Relaxed structures: amorphous SiO2/HfO2 with an oxide layer of 75% Ra and 25% Nd

Each slab has the added oxide between SiO2 below and HfO2 above. Learned potentials melted, quenched and relaxed it. DFT then relaxed only its middle, for up to 12 steps.

A slab (Hf24Nd2O105Ra6Si24), relaxed in r2SCAN:
161
Lattice="10.5 0 0 0 10.5 0 0 0 30" pbc="T T F"
O 2.996 5.014 5.051
O 5.246 6.572 5.392
O 5.366 3.873 5.452
Si 4.455 5.193 5.754
O 0.257 4.085 6.016
O 7.318 8.254 5.987
Si 1.819 4.564 6.119
O 7.016 1.911 6.191
O 10.146 8.079 6.34
Si 5.887 7.631 6.477
O 3.101 0.407 6.572
O 2.465 3.141 6.64
Si 5.922 2.995 6.712
O 4.772 8.794 6.729
O 1.563 6.036 6.782
Si 8.675 8.676 6.824
O 8.685 10.321 6.873
Si 8.118 1.306 7.225
Si 0.922 7.451 7.221
O 2.119 8.527 7.158
Si 3.167 1.871 7.32
O 9.255 2.443 7.336
Si 3.418 9.474 7.305
O 4.248 5.209 7.412
O 4.739 2.2 7.468
Si 10.026 3.853 7.469
O 6.521 4.073 7.803
O 6.17 6.789 7.85
O 9.201 5.213 7.869
O 8.483 7.932 8.25
Si 5.619 5.339 8.322
O 7.323 1.287 8.639
O 0.644 3.569 8.623
O 0.328 7.123 8.715
O 2.486 1.594 8.776
Si 9.276 6.598 8.768
O 3.622 9.763 8.908
O 2.558 5.318 9.429
Si 3.374 0.646 9.781
Si 1.632 4.178 9.903
O 5.38 5.466 9.852
Si 6.454 0.982 9.994
O 4.872 1.194 9.96
O 8.83 6.185 10.252
O 6.838 10.003 10.52
O 9.262 0.397 10.572
Nd 3.809 6.853 10.628
Nd 9.472 2.586 10.679
O 2.351 3.026 10.838
O 6.922 2.171 11.03
O 0.472 4.6 11.015
O 2.61 0.525 11.2
Si 8.286 9.925 11.342
O 8.885 8.447 11.497
Si 8.876 6.858 11.748
Si 1.97 1.867 11.945
O 5.59 4.347 12.081
O 2.274 6.272 12.127
O 0.407 1.844 12.225
Si 6.827 3.26 12.261
O 8.383 3.595 12.39
Si 0.959 5.452 12.385
O 5.074 7.395 12.372
O 7.565 6.43 12.54
O 10.149 6.381 12.622
O 7.845 10.466 12.84
Si 6.282 7.04 13.305
O 2.71 2.155 13.392
O 5.123 10.312 13.4
O 1.229 4.375 13.611
Si 5.325 4.366 13.7
O 6.285 2.997 13.839
Si 6.647 9.997 13.851
O 6.807 8.355 14.147
Si 2.403 3.485 14.331
O 3.842 4.29 14.317
O 5.892 5.77 14.341
Ra 9.144 2.227 14.827
Hf 4.359 0.247 15.244
O 6.763 0.299 15.248
O 9.824 9.911 15.387
O 2.475 0.12 15.906
O 1.99 3.215 15.86
O 4.345 1.917 16.216
O 9.687 4.743 16.351
O 7.04 3.508 16.619
O 4.918 9.372 16.592
Hf 0.747 9.648 16.555
O 2.15 8.037 16.758
Ra 7.758 8.708 16.873
Ra 4.937 5.141 17.024
Hf 2.603 1.881 17.462
O 0.7 0.856 17.607
Hf 8.239 4.616 17.565
Ra 1.148 5.475 17.731
O 7.263 6.309 17.748
Ra 6.267 1.346 17.913
Hf 3.52 8.775 17.903
O 10.23 8.512 18.027
O 3.463 0.345 18.643
O 4.091 3.141 18.654
O 1.436 2.922 18.78
O 3.996 7.056 18.848
O 8.823 0.453 18.967
O 9.085 3.351 18.962
Hf 10.384 1.722 19.34
O 2.224 8.845 19.531
O 6.503 9.612 19.679
O 6.443 4.388 19.784
Hf 0.18 8.727 19.891
O 0.988 6.878 20.262
O 0.911 0.233 20.391
Hf 4.773 3.417 20.456
Ra 6.714 7.05 20.472
O 6.545 1.967 20.642
Hf 2.903 0.048 20.667
Hf 7.744 0.171 20.68
Hf 2.921 7.065 20.663
Hf 8.052 3.566 20.75
O 3.972 5.289 21.092
O 9.077 8.971 21.096
O 3.841 1.746 21.181
O 9.239 1.861 21.173
O 8.885 5.248 21.215
O 3.887 8.802 21.258
O 7.836 0.064 22.846
O 7.837 3.541 22.847
O 7.85 7.052 22.842
O 2.585 0.064 22.856
O 2.586 3.542 22.855
O 2.599 7.052 22.851
O 5.125 7.052 23.039
O 10.377 7.051 23.042
O 5.114 0.054 23.051
O 10.366 0.055 23.052
O 5.115 3.548 23.051
O 10.366 3.548 23.052
Hf 3.998 1.802 23.342
Hf 9.25 1.8 23.335
Hf 4.01 5.301 23.333
Hf 9.262 5.299 23.329
Hf 4.01 8.802 23.335
Hf 9.262 8.801 23.327
Hf 1.34 0.052 24.443
Hf 6.593 0.053 24.434
Hf 1.341 3.547 24.442
Hf 6.593 3.547 24.435
Hf 1.348 7.05 24.436
Hf 6.599 7.051 24.427
O 2.636 1.803 24.824
O 7.886 1.802 24.815
O 2.644 5.3 24.806
O 7.894 5.3 24.797
O 2.644 8.803 24.807
O 7.895 8.804 24.796
O 0.192 1.8 24.865
O 5.445 1.802 24.864
O 0.203 5.304 24.86
O 5.454 5.305 24.855
O 0.202 8.798 24.858
O 5.455 8.799 24.857

A slab (Hf24Nd2O105Ra6Si24), relaxed in r2SCAN:
161
Lattice="10.5 0 0 0 10.5 0 0 0 30" pbc="T T F"
O 10.183 8.895 5.213
O 0.717 1.18 5.436
O 9.416 6.224 5.484
O 10.373 3.712 5.562
O 7.665 4.291 5.834
O 4.187 0.811 5.931
Si 0.645 10.102 5.908
O 5.076 3.48 5.976
Si 9.2 7.764 5.979
O 7.568 8.087 6.033
O 2.51 2.918 6.113
Si 9.216 4.729 6.138
O 2.205 9.547 6.064
Si 0.905 2.618 6.239
O 4.89 8.663 6.386
Si 3.995 2.358 6.505
O 5.842 6.102 6.543
Si 6.223 4.49 6.582
Si 3.746 9.859 6.605
Si 6.169 7.696 6.842
O 10.27 10.38 7.242
O 9.73 7.758 7.514
O 9.373 4.705 7.768
O 0.59 2.769 7.859
O 4.166 2.169 8.125
O 6.368 3.982 8.11
O 3.679 10.112 8.225
Si 9.988 9.17 8.255
O 6.127 0.39 8.407
O 6.428 7.874 8.465
Si 10.389 3.931 8.781
Si 4.596 0.791 8.888
O 0.977 9.071 8.876
O 8.571 9.499 8.932
O 1.015 4.91 9.328
Si 7.303 10.346 9.453
Si 5.907 4.438 9.601
O 5.915 5.986 9.8
O 9.589 3.235 10.007
Si 6.554 7.511 10.093
O 7.927 1.185 10.168
O 4.436 3.972 10.189
Si 1.255 8.514 10.396
O 4.439 0.952 10.467
O 1.941 7.034 10.461
O 8.11 7.051 10.465
O 6.706 9.295 10.526
O 6.97 3.663 10.551
Si 8.224 2.685 10.667
Si 1.242 5.601 10.761
O 10.288 8.412 11.098
O 2.176 9.505 11.283
O 10.3 5.832 11.47
Si 9.318 7.154 11.53
O 5.621 7.564 11.548
Si 3.757 4.141 11.644
O 2.181 4.555 11.587
Si 4.601 1.228 12.04
O 8.476 2.668 12.297
O 3.863 2.66 12.391
O 6.165 1.231 12.457
O 4.464 5.295 12.537
Si 4.793 6.884 12.761
Si 2.788 9.301 12.809
O 3.96 10.491 12.87
O 8.701 7.394 12.982
O 3.453 7.819 12.974
Nd 7.11 8.964 13.181
Si 7.482 1.785 13.294
Ra 0.569 1.438 13.548
O 8.376 0.507 13.685
O 1.712 9.603 13.929
O 5.741 7.066 14.036
O 7.019 2.586 14.59
Ra 7.899 5.217 14.633
O 0.125 5.822 14.754
O 1.498 3.242 15.324
O 7.235 9.123 15.363
Si 0.752 4.697 15.712
Nd 7.428 0.694 16.195
O 9.851 3.887 16.257
Ra 0.872 8.141 16.264
Ra 4.109 2.847 16.492
Ra 5.271 8.031 16.611
O 1.77 5.461 16.755
O 9.533 0.872 16.929
O 5.397 0.475 17.011
O 1.933 0.998 17.101
O 5.967 5.024 17.137
Hf 0.422 2.257 17.189
Ra 8.85 5.395 18.317
O 0.704 3.839 18.558
O 7.345 9.635 18.615
O 7.378 1.651 18.703
O 0.494 6.822 18.701
O 3.703 6.783 18.716
O 6.82 6.999 18.704
O 0.321 9.487 18.683
O 3.765 9.492 18.709
O 3.695 4.218 18.75
O 3.831 1.56 18.936
Hf 5.357 5.512 18.947
Hf 5.512 0.237 19.047
Hf 2.021 5.44 19.014
Hf 2.107 0.215 19.116
Hf 9.084 0.154 19.129
O 0.262 1.474 19.081
O 5.795 3.946 20.157
O 9.011 3.829 20.291
Hf 0.269 8.028 20.317
Hf 3.765 8.089 20.35
Hf 7.28 8.074 20.332
Hf 7.367 2.684 20.429
Hf 3.807 2.905 20.388
Hf 0.345 2.948 20.451
O 5.54 9.214 20.48
O 9.039 9.209 20.508
O 2.027 9.224 20.56
O 2.047 4.063 20.66
O 8.968 1.32 20.849
O 2.099 1.487 20.797
O 5.574 1.453 20.808
O 2.043 6.679 20.771
O 5.423 6.655 20.819
O 8.997 6.754 20.761
O 0.283 2.577 22.48
O 3.778 2.575 22.478
O 7.277 2.572 22.478
O 0.288 7.826 22.477
O 3.776 7.824 22.476
O 7.28 7.821 22.474
O 0.28 0.047 22.676
O 3.779 0.047 22.677
O 7.278 0.044 22.672
O 0.278 5.297 22.671
O 3.774 5.297 22.675
O 7.276 5.294 22.671
Hf 2.029 1.162 22.964
Hf 5.527 1.16 22.963
Hf 9.027 1.159 22.963
Hf 2.027 6.414 22.96
Hf 5.525 6.409 22.956
Hf 9.026 6.409 22.959
Hf 0.277 3.826 24.063
Hf 3.774 3.824 24.063
Hf 7.274 3.823 24.063
Hf 0.28 9.075 24.065
Hf 3.778 9.073 24.063
Hf 7.278 9.07 24.061
O 2.027 2.532 24.436
O 5.526 2.527 24.436
O 9.023 2.528 24.434
O 2.027 7.78 24.437
O 5.529 7.775 24.43
O 9.028 7.777 24.43
O 2.023 4.974 24.49
O 5.526 4.969 24.484
O 9.026 4.97 24.486
O 2.03 10.223 24.493
O 5.529 10.217 24.488
O 9.026 10.219 24.489

A slab (Hf24Nd2O105Ra6Si24), relaxed in r2SCAN:
161
Lattice="10.5 0 0 0 10.5 0 0 0 30" pbc="T T F"
O 1.71 0.561 5.252
O 2.025 3.406 5.379
O 2.77 6.049 5.642
O 9.518 6.581 5.632
O 8.828 3.955 5.69
O 10.242 9.147 5.726
O 4.935 7.755 5.755
O 2.35 8.626 5.76
Si 1.447 2 5.973
O 10.325 1.927 6.096
Si 1.227 9.735 6.095
O 7.623 1.511 6.2
Si 3.375 7.465 6.21
O 7.717 8.217 6.306
Si 2.111 4.739 6.356
Si 9.323 7.994 6.414
Si 8.882 2.516 6.467
Si 9.522 5.212 6.474
Si 6.15 8.318 6.726
O 5.924 9.937 6.819
O 0.576 4.932 6.854
Si 6.875 0.625 7.367
O 2.175 1.933 7.43
O 3.033 4.495 7.651
O 1.116 10.161 7.685
O 8.635 5.38 7.842
O 3.365 7.484 7.835
O 9.944 7.774 7.92
O 8.842 2.826 8.065
O 5.944 7.46 8.106
O 8.086 10.448 8.212
O 5.98 1.523 8.359
Si 1.67 0.915 8.582
Si 8.258 4.146 8.817
Si 4.543 7.228 8.925
O 6.67 3.954 9.04
Si 3.534 4.391 9.172
Si 5.921 2.616 9.541
O 4.383 5.729 9.514
Si 10.144 7.754 9.518
O 2.736 0.315 9.61
O 0.776 1.934 9.568
O 4.384 3.083 9.625
Si 8.032 9.886 9.744
O 2.208 4.195 10.048
O 10.357 6.215 9.998
O 8.753 8.468 10.002
O 4.355 8.272 10.139
O 0.883 8.508 10.228
O 6.478 9.719 10.162
O 8.736 4.309 10.338
O 8.678 0.562 10.642
Si 1.383 2.972 10.695
O 6.549 2.107 10.962
Si 5.187 9.318 11.039
Si 9.88 5.145 11.101
Si 2.81 0.481 11.227
O 4.376 0.165 11.473
O 2.308 1.998 11.649
O 0.37 3.914 11.588
Si 7.788 1.345 11.76
Si 1.219 8.454 11.871
O 1.932 9.939 12.082
O 9.354 5.986 12.387
O 5.577 8.614 12.437
O 1.885 7.201 12.527
O 10.217 8.665 12.578
O 8.654 2.25 12.72
O 7.269 0.125 12.767
Si 9.405 7.425 13.266
O 7.888 8.013 13.319
Si 6.763 9.182 13.392
Ra 6.489 4.304 14.109
Nd 9.437 0.885 14.489
Ra 0.791 4.829 14.523
O 9.879 7.015 14.713
O 6.395 9.492 14.895
O 0.306 2.183 15.53
O 8.141 2.548 15.462
O 5.184 2.717 15.653
O 5.875 6.237 15.663
Ra 3.638 8.009 16.003
Nd 6.418 0.952 16.249
Ra 2.818 2.008 16.506
O 2.277 4.91 16.537
Ra 7.925 7.609 16.48
O 8.692 0.335 16.777
Hf 9.366 2.599 17.064
O 1.931 9.982 17.079
O 4.801 10.121 17.147
O 10.082 4.442 17.244
Ra 5.141 4.807 17.774
Hf 1.55 5.175 18.345
O 7.907 3.324 18.367
O 3.075 6.601 18.496
O 10.354 1.425 18.602
O 6.762 1.05 18.712
O 7.293 6.224 18.734
O 10.377 6.523 18.726
O 6.955 8.999 18.674
O 10.26 9.236 18.802
Hf 1.455 10.362 18.864
O 3.39 0.881 18.992
O 2.755 3.617 18.983
Hf 8.546 10.231 19.031
Hf 5.184 10.28 19.068
Hf 8.921 5.011 19.213
O 0.288 4.104 19.69
O 5.253 3.43 20.075
O 4.931 8.653 20.125
O 1.89 8.825 20.121
Hf 3.531 2.368 20.339
Hf 6.931 2.453 20.282
Hf 3.377 7.318 20.346
Hf 6.892 7.517 20.253
Hf 10.448 7.745 20.307
Hf 10.267 2.409 20.439
O 8.581 8.786 20.53
O 8.632 1.016 20.68
O 8.531 3.624 20.742
O 5.212 1.011 20.828
O 1.558 1.348 20.751
O 1.614 6.318 20.823
O 5.167 6.292 20.805
O 8.739 6.312 20.826
O 3.39 2.227 22.461
O 6.891 2.234 22.467
O 10.384 2.231 22.455
O 3.399 7.475 22.457
O 6.906 7.482 22.46
O 10.389 7.477 22.452
O 3.398 10.2 22.649
O 10.392 10.203 22.645
O 3.396 4.948 22.657
O 10.394 4.948 22.653
O 6.895 4.955 22.663
O 6.896 10.204 22.656
Hf 1.643 0.815 22.934
Hf 5.146 0.818 22.947
Hf 8.643 0.822 22.941
Hf 1.645 6.061 22.939
Hf 5.146 6.066 22.946
Hf 8.648 6.07 22.942
Hf 3.391 3.477 24.049
Hf 10.391 3.478 24.045
Hf 3.397 8.729 24.039
Hf 6.901 8.732 24.045
Hf 10.396 8.731 24.035
Hf 6.893 3.484 24.053
O 1.636 2.181 24.41
O 5.138 2.184 24.423
O 8.644 2.189 24.419
O 1.645 7.434 24.405
O 5.151 7.435 24.416
O 8.655 7.438 24.417
O 1.643 4.625 24.473
O 5.14 4.627 24.477
O 8.645 4.632 24.474
O 1.647 9.875 24.46
O 5.146 9.875 24.469
O 8.649 9.882 24.467

A slab (Hf24Nd2O105Ra6Si24), relaxed in r2SCAN:
161
Lattice="10.5 0 0 0 10.5 0 0 0 30" pbc="T T F"
O 8.546 9.016 5.213
O 9.991 1.163 5.41
O 8.214 6.169 5.442
O 1.482 3.083 5.838
O 9.409 3.753 5.855
O 6.736 4.058 6.038
Si 7.879 7.685 5.976
Si 9.007 10.452 5.964
O 2.165 5.665 6.122
O 6.249 7.796 6.131
O 7.59 0.715 6.181
Si 10.462 2.546 6.199
Si 8.198 4.75 6.285
O 3.49 7.952 6.425
O 4.088 3.887 6.459
Si 2.477 4.132 6.606
O 5.176 10.099 6.647
Si 4.969 8.501 6.869
Si 2.273 7.023 7.02
Si 5.566 3.624 7.087
O 0.841 7.789 7.069
Si 6.334 0.602 7.199
O 9.816 9.944 7.289
O 5.664 2.043 7.399
O 8.616 7.689 7.414
O 10.492 2.224 7.781
Si 10.016 8.405 7.79
O 8.33 4.993 7.902
O 2.137 4.033 8.191
O 5.89 4.426 8.486
O 2.608 6.528 8.545
O 4.992 8.235 8.458
O 6.987 0.029 8.564
O 8.338 2.507 9.037
Si 9.988 2.91 9.146
Si 7.31 4.896 9.166
Si 1.942 5.16 9.301
O 10.325 8.393 9.373
O 0.071 4.421 9.451
Si 7.423 1.249 9.619
O 7.342 6.469 9.595
Si 4.91 8.683 10.024
O 4.68 10.263 10.191
O 6.104 1.857 10.325
O 10.444 2.006 10.439
O 8.342 0.434 10.65
O 7.403 4.231 10.678
O 3.675 7.927 10.737
O 2.402 5.075 10.775
O 6.299 8.389 10.895
Si 7.402 7.211 11.003
Si 10.329 8.467 10.981
Si 5.055 0.976 11.226
Si 9.715 0.917 11.393
O 8.892 7.783 11.427
O 3.62 1.712 11.579
O 1.131 7.718 11.611
O 10.398 9.969 11.583
Si 2.688 8.236 12.003
O 2.543 9.853 12.106
Ra 0.435 4.508 12.249
Si 6.95 4.565 12.239
O 7.008 6.221 12.242
O 5.67 0.609 12.642
Si 2.628 0.886 12.571
O 1.214 1.685 12.72
O 9.111 1.514 12.764
O 5.576 4.08 12.911
O 8.217 3.968 13.106
O 3.336 7.621 13.328
Ra 7.563 9.614 13.623
Si 8.628 2.595 13.908
Nd 4.165 5.592 14.11
O 2.998 0.916 14.181
O 1.47 5.615 14.297
O 7.469 1.909 14.713
Nd 5.114 1.985 14.745
O 10.004 2.889 14.742
Hf 0.99 1.44 14.791
O 0.109 10.229 14.806
O 9.297 7.517 15.199
O 5.955 6.265 15.327
O 5.806 10.43 15.452
Hf 0.204 6.05 15.695
O 3.507 4.12 15.824
Ra 3.811 8.786 16.032
O 8.899 5.172 16.255
O 1.852 2.155 16.392
Hf 7.554 7.095 16.441
Hf 10.151 9.151 16.377
O 8.165 9.278 16.495
O 0.969 7.599 16.657
Hf 7.072 0.686 16.916
O 5.731 2.171 16.923
Si 2.325 3.642 16.864
O 0.886 4.47 16.872
O 8.974 1.473 17.021
O 5.932 8.044 17.226
Hf 9.446 3.392 17.279
O 1.048 10.016 17.604
Ra 5.461 4.765 18.008
O 2.808 3.711 18.407
O 7.917 3.792 18.399
O 7.903 6.883 18.392
O 3.003 7.27 18.404
O 6.77 10.445 18.674
Hf 1.475 8.449 18.766
O 10.309 3.01 19.111
O 10.098 8.109 19.079
Hf 6.352 8.429 19.174
O 5.457 6.646 19.766
Ra 9.575 0.321 19.914
Hf 1.523 3.905 20.045
O 4.678 9.101 19.953
Ra 4.803 1.23 20.201
Hf 8.648 3.781 20.288
O 10.24 5.271 20.268
Hf 8.969 6.917 20.254
Hf 3.726 7.271 20.332
O 7.782 8.629 20.644
O 2.093 8.753 20.609
O 2.095 2.197 20.749
O 2.519 5.529 20.717
O 7.669 2.113 20.767
O 7.638 5.43 20.762
O 3.66 0.225 22.404
O 8.913 0.227 22.412
O 3.659 3.729 22.405
O 8.909 3.73 22.412
O 3.661 7.227 22.404
O 8.912 7.226 22.411
O 1.133 0.232 22.603
O 6.385 0.234 22.603
O 1.131 3.732 22.6
O 6.384 3.733 22.603
O 1.134 7.231 22.602
O 6.385 7.233 22.605
Hf 2.247 1.983 22.888
Hf 7.499 1.983 22.895
Hf 2.248 5.482 22.888
Hf 7.5 5.482 22.897
Hf 2.249 8.982 22.889
Hf 7.5 8.983 22.896
Hf 4.912 0.231 23.989
Hf 10.165 0.231 23.995
Hf 4.912 3.731 23.989
Hf 10.165 3.731 23.994
Hf 4.912 7.232 23.99
Hf 10.164 7.231 23.994
O 0.81 1.983 24.416
O 3.617 1.98 24.359
O 6.058 1.982 24.417
O 8.869 1.983 24.368
O 0.812 5.481 24.415
O 3.619 5.483 24.36
O 6.059 5.481 24.417
O 8.87 5.483 24.37
O 0.811 8.983 24.415
O 3.619 8.979 24.361
O 6.059 8.984 24.416
O 8.871 8.979 24.369

A slab (Hf24Nd2O105Ra6Si24), relaxed in r2SCAN:
161
Lattice="10.5 0 0 0 10.5 0 0 0 30" pbc="T T F"
O 1.194 2.421 5.137
O 9.444 0.815 5.496
O 1.853 4.984 5.519
O 3.773 2.955 5.562
O 1.628 7.661 5.615
O 3.962 6.274 5.841
O 5.391 8.342 5.771
O 7.312 9.922 5.795
O 5.031 0.62 5.911
Si 2.246 3.444 5.854
O 1.341 10.381 5.915
Si 0.433 1.247 5.959
O 9.752 8.802 6.085
Si 2.404 6.354 6.209
O 6.418 5.698 6.342
Si 8.786 10.09 6.348
Si 0.856 8.887 6.353
Si 5.823 9.786 6.384
Si 4.861 2.137 6.469
O 6.269 3.005 6.481
Si 5.295 6.881 6.484
Si 6.443 4.4 7.334
O 0.125 1.775 7.462
O 2.088 3.343 7.453
O 2.34 6.485 7.839
O 4.353 1.982 8.02
O 1.108 8.76 7.95
O 5.719 9.681 8.013
O 8.699 10.322 7.963
O 5.27 7.155 8.086
O 5.158 4.375 8.329
Si 0.986 2.712 8.442
O 7.704 4.504 8.365
Si 1.553 7.498 8.852
Si 5.941 8.342 8.942
O 0.121 3.906 9.089
Si 4.763 3.016 9.178
O 7.561 8.243 9.165
Si 8.958 4.12 9.429
Si 8.422 9.644 9.388
O 1.501 1.722 9.592
O 0.279 6.84 9.56
O 6.043 2.435 9.952
O 2.51 8.109 10.035
O 5.065 8.625 10.234
O 9.835 9.552 10.231
O 3.59 2.975 10.284
O 8.484 2.897 10.39
O 7.435 10.498 10.352
O 8.936 5.351 10.462
O 3.29 0.147 10.696
Si 2.642 1.675 10.74
Si 3.608 9.04 10.81
Si 9.949 6.479 10.894
Si 7.027 2.863 11.146
O 9.038 7.632 11.594
O 6.562 4.277 11.757
Si 9.747 9.086 11.804
Si 7.313 0.054 11.968
O 0.501 6.114 12.096
O 2.143 2.055 12.196
O 7.068 1.655 12.288
O 3.804 8.641 12.38
O 6.21 9.568 12.55
O 5.888 6.857 12.568
O 8.816 10.176 12.559
O 0.615 8.742 12.651
Si 5.921 5.243 12.971
Si 5.285 8.294 13.095
Nd 2.239 4.219 13.235
O 4.453 4.753 13.323
Si 0.717 7.2 13.376
O 10.282 4.081 14.094
O 7.059 5.047 14.142
O 2.018 6.681 14.092
Ra 2.324 0.476 14.416
O 9.903 7.163 14.363
Hf 8.975 5.376 14.606
O 5.117 8.356 14.679
O 2.354 3.071 15.03
Ra 8.284 1.676 15.113
O 7.503 9.87 15.121
O 0.188 1.189 16.104
O 4.13 0.02 16.235
Hf 5.913 9.687 16.251
Nd 0.603 3.447 16.39
O 9.046 4.913 16.449
Ra 3.479 6.817 16.48
Ra 9.337 8.661 16.769
O 6.962 0.645 17.4
O 6.503 8.137 17.408
O 1.578 8.251 17.544
O 2.028 4.833 17.561
Ra 2.135 0.601 18.154
Ra 7.026 4.676 18.364
O 0.396 3.065 19.051
O 5.068 6.425 19.084
O 10.321 9.61 19.107
O 5.675 2.565 19.217
O 10.473 6.227 19.218
O 5.14 9.868 19.212
Hf 6.686 0.823 19.338
Hf 1.504 4.772 19.427
Hf 1.136 8.011 19.435
Hf 6.295 8.067 19.423
O 7.809 6.857 19.851
O 8.492 1.406 20.047
O 7.584 9.533 20.128
O 2.383 6.548 20.179
O 2.475 9.229 20.202
O 3.243 4.197 20.262
O 3.211 1.296 20.531
O 8.456 4.293 20.507
Hf 9.79 2.794 20.738
Hf 4.533 2.763 20.838
Hf 4.208 6.07 20.832
Hf 9.431 9.995 20.799
Hf 9.316 6.086 20.863
Hf 4.066 10.026 20.926
O 0.376 4.567 21.341
O 5.179 8.001 21.253
O 10.348 8.062 21.263
O 0.175 1.021 21.381
O 5.654 0.989 21.363
O 5.497 4.573 21.387
O 4.267 2.788 22.99
O 9.517 2.789 22.988
O 4.266 6.291 22.989
O 9.516 6.291 22.987
O 4.266 9.788 22.987
O 9.516 9.791 22.987
O 1.545 2.782 23.184
O 6.795 2.783 23.185
O 1.545 6.281 23.184
O 6.795 6.281 23.186
O 1.545 9.782 23.184
O 6.794 9.782 23.183
Hf 0.431 1.032 23.473
Hf 5.681 1.031 23.472
Hf 0.432 4.532 23.472
Hf 5.682 4.533 23.474
Hf 0.432 8.032 23.47
Hf 5.682 8.032 23.472
Hf 3.017 2.781 24.574
Hf 8.268 2.783 24.574
Hf 3.017 6.281 24.573
Hf 8.268 6.282 24.572
Hf 3.018 9.78 24.572
Hf 8.268 9.782 24.573
O 4.313 1.034 24.944
O 9.563 1.037 24.946
O 4.312 4.536 24.945
O 9.563 4.537 24.942
O 4.313 8.037 24.945
O 9.563 8.037 24.943
O 1.873 1.031 24.998
O 7.123 1.032 24.997
O 1.872 4.531 24.999
O 7.122 4.532 25.001
O 1.872 8.03 24.996
O 7.123 8.032 24.998

A slab (Hf24Nd2O105Ra6Si24), relaxed in r2SCAN:
161
Lattice="10.5 0 0 0 10.5 0 0 0 30" pbc="T T F"
O 4.05 3.231 5.237
O 6.595 4.036 5.31
O 1.349 4.02 5.49
O 7.47 6.649 5.5
O 6.12 1.372 5.647
O 3.249 5.728 5.72
O 5.039 7.69 5.655
Si 5.555 2.891 5.822
O 9.084 4.483 5.908
O 6.96 9.418 5.857
Si 2.902 4.169 5.97
Si 7.578 5.099 6.074
Si 6.583 7.89 6.136
O 8.576 0.774 6.328
Si 0.034 3.964 6.474
Si 3.808 7.034 6.484
Si 7.029 0.372 6.583
O 2.605 8.134 6.594
O 0.534 10.145 6.826
O 0.008 2.388 6.862
Si 9.966 0.881 7.138
O 5.448 2.96 7.428
Si 1.488 8.949 7.48
O 2.979 3.756 7.561
O 6.995 5.216 7.609
O 0.316 5.029 7.666
O 6.71 7.757 7.761
O 4.504 6.445 7.858
O 0.514 7.755 8.036
O 6.599 0.377 8.207
Si 6.077 6.374 8.328
Si 4.164 3.02 8.385
O 2.411 9.719 8.565
O 9.461 0.794 8.668
Si 0.559 6.25 8.676
O 3.743 1.508 8.794
O 2.083 6.154 9.241
Si 2.507 0.639 9.422
O 1.405 1.784 9.623
Si 6.547 0.365 9.812
O 4.426 3.807 9.769
O 6.19 5.834 9.833
O 9.983 6.262 9.898
Si 9.43 0.6 10.275
O 6.127 1.823 10.407
O 4.162 7.468 10.441
O 5.437 9.816 10.394
O 7.943 10.445 10.489
Si 2.683 6.814 10.606
O 0.025 10.001 10.755
O 2.634 0.04 10.986
Si 5.289 3.103 10.983
O 1.749 8.051 11.085
Si 5.327 8.38 11.117
O 9.467 1.953 11.159
O 6.744 7.636 11.254
Nd 1.915 3.219 11.356
Si 6.607 5.933 11.427
Si 9.797 5.864 11.459
Si 1.393 9.565 11.496
O 6.471 4.076 11.559
O 2.53 5.584 11.645
O 10.375 4.358 11.674
O 8.21 5.593 11.809
O 4.139 2.672 11.999
Hf 8.485 3.279 12.303
O 10.432 6.77 12.61
O 4.853 8.596 12.684
O 5.59 6.058 12.789
O 1.239 9.677 13.092
O 7.465 1.898 13.287
Ra 5.045 0.683 13.43
Hf 1.503 5.948 13.556
Si 4.795 7.219 13.622
O 1.975 3.984 13.754
O 3.191 7 13.832
O 2.068 1.412 14.01
O 9.289 3.522 14.089
Si 0.991 0.153 14.392
O 9.998 0.722 14.524
Si 2.442 2.824 14.795
O 4.072 2.812 15.037
Hf 8.45 2.004 15.101
O 5.255 7.521 15.123
O 1.127 6.413 15.394
O 1.582 9.86 15.677
O 6.499 1.086 15.759
O 7.283 3.61 15.944
Nd 2.917 7.925 16.107
O 1.715 2.905 16.204
Hf 5.476 3.101 16.45
Ra 7.192 6.444 16.574
O 9.289 1.686 17.039
O 4.144 9.748 17.029
Ra 0.182 4.71 17.124
Hf 5.904 0.013 17.307
O 5.025 4.848 17.338
O 7.072 8.908 17.458
Ra 2.239 0.961 17.808
O 5 1.84 17.922
O 2.564 6.685 18.066
O 9.027 7.344 18.64
O 8.217 3.551 18.847
Hf 8.836 1.607 18.89
Hf 3.991 5.55 18.887
O 7.155 0.499 18.965
O 2.8 3.811 18.991
Hf 8.12 8.96 19.167
O 5.175 7.277 19.266
O 9.716 10.221 19.715
O 0.184 2.166 19.85
O 0.054 4.802 20.091
Ra 0.789 7.381 20.088
Ra 5.377 2.271 20.544
O 5.254 5.025 20.459
Hf 1.71 3.796 20.574
Hf 8.793 4.092 20.611
O 1.84 9.632 20.823
O 7.269 8.553 20.896
Hf 5.967 6.81 20.951
Hf 0.587 0.536 21.078
O 8.138 2.222 21.144
O 2.581 5.509 21.128
O 2.313 1.939 21.219
O 7.752 5.678 21.159
O 4.175 0.332 22.783
O 9.423 0.333 22.776
O 4.172 3.828 22.784
O 9.421 3.83 22.778
O 4.17 7.326 22.777
O 9.419 7.328 22.772
O 1.645 0.331 22.977
O 6.892 0.328 22.973
O 1.642 3.829 22.977
O 6.891 3.827 22.976
O 1.638 7.329 22.966
O 6.889 7.328 22.966
Hf 2.759 2.081 23.267
Hf 8.007 2.078 23.261
Hf 2.755 5.581 23.261
Hf 8.005 5.579 23.255
Hf 2.756 9.078 23.259
Hf 8.005 9.078 23.253
Hf 0.169 0.328 24.364
Hf 5.42 0.326 24.368
Hf 0.167 3.829 24.366
Hf 5.419 3.827 24.369
Hf 0.167 7.328 24.358
Hf 5.419 7.326 24.361
O 4.121 2.081 24.747
O 9.37 2.081 24.738
O 4.12 5.582 24.738
O 9.368 5.584 24.734
O 4.122 9.077 24.733
O 9.371 9.08 24.729
O 1.312 2.079 24.791
O 6.564 2.075 24.787
O 1.311 5.582 24.785
O 6.564 5.579 24.783
O 1.313 9.076 24.783
O 6.565 9.074 24.783
